Relaxed crystal structures

HgTaO3 (P-31m), relaxed in HSE06:
{"group": "P-31m", "cell": {"a": 5.303, "c": 7.543}, "sites": [["Hg", "2e", 0, 0, 0.171], ["Ta", "2d", "1/3", "2/3", 0.5], ["O", "6k", 0.3757, 0, 0.3575]]}

HgTaO3 (C2/m), relaxed in HSE06:
{"group": "C2/m", "cell": {"a": 5.282, "b": 9.427, "c": 7.302, "beta": 87.12}, "sites": [["Hg", "4i", 0.1162, 0, 0.1484], ["Ta", "4h", 0, 0.3277, 0.5], ["O", "4i", 0.3815, 0, 0.3591], ["O", "8j", -0.184, 0.1991, 0.3469]]}

HgNbO3 (C2/m), relaxed in HSE06:
{"group": "C2/m", "cell": {"a": 5.27, "b": 9.419, "c": 7.288, "beta": 87.27}, "sites": [["Hg", "4i", 0.1201, 0, 0.1472], ["Nb", "4h", 0, 0.3269, 0.5], ["O", "4i", 0.3809, 0, 0.3595], ["O", "8j", -0.1852, 0.201, 0.3463]]}

HgSbO3 (P-31m), relaxed in HSE06:
{"group": "P-31m", "cell": {"a": 5.283, "c": 7.586}, "sites": [["Hg", "2e", 0, 0, 0.3302], ["Sb", "2c", "1/3", "2/3", 0], ["O", "6k", 0.3732, 0, 0.143]]}

HgTaO3 (C2/m), relaxed in HSE06:
{"group": "C2/m", "cell": {"a": 10.384, "b": 3.822, "c": 9.221, "beta": 101.44}, "sites": [["Hg", "4i", -0.0818, 0, 0.085], ["Ta", "4i", -0.1485, 0, 0.4227], ["O", "4i", 0.0211, 0, 0.3758], ["O", "4i", -0.2191, 0, 0.2205], ["O", "4i", 0.3098, 0, 0.4566]]}

HgTaO3 (Amm2), relaxed in HSE06:
{"group": "Amm2", "cell": {"a": 3.983, "b": 5.699, "c": 5.685}, "sites": [["Hg", "2a", 0, 0, 0], ["Ta", "2b", 0.5, 0, 0.4923], ["O", "2a", 0, 0, 0.5226], ["O", "4e", 0.5, 0.2497, 0.7695]]}
